Relaxed crystal structures

La2GaTe (Cmcm), relaxed in r2SCAN:
{"group": "Cmcm", "cell": {"a": 4.646, "b": 24.568, "c": 4.424}, "sites": [["La", "4c", 0, 0.0608, 0.25], ["La", "4c", 0, 0.3277, 0.25], ["Ga", "4c", 0, 0.465, 0.25], ["Te", "4c", 0, 0.1927, 0.25]]}

TlGaTe2 (I4/mcm), relaxed in r2SCANh:
{"group": "I4/mcm", "cell": {"a": 8.59, "c": 6.873}, "sites": [["Tl", "4a", 0, 0, 0.25], ["Ga", "4b", 0, 0.5, 0.25], ["Te", "8h", 0.1656, 0.6656, 0]]}
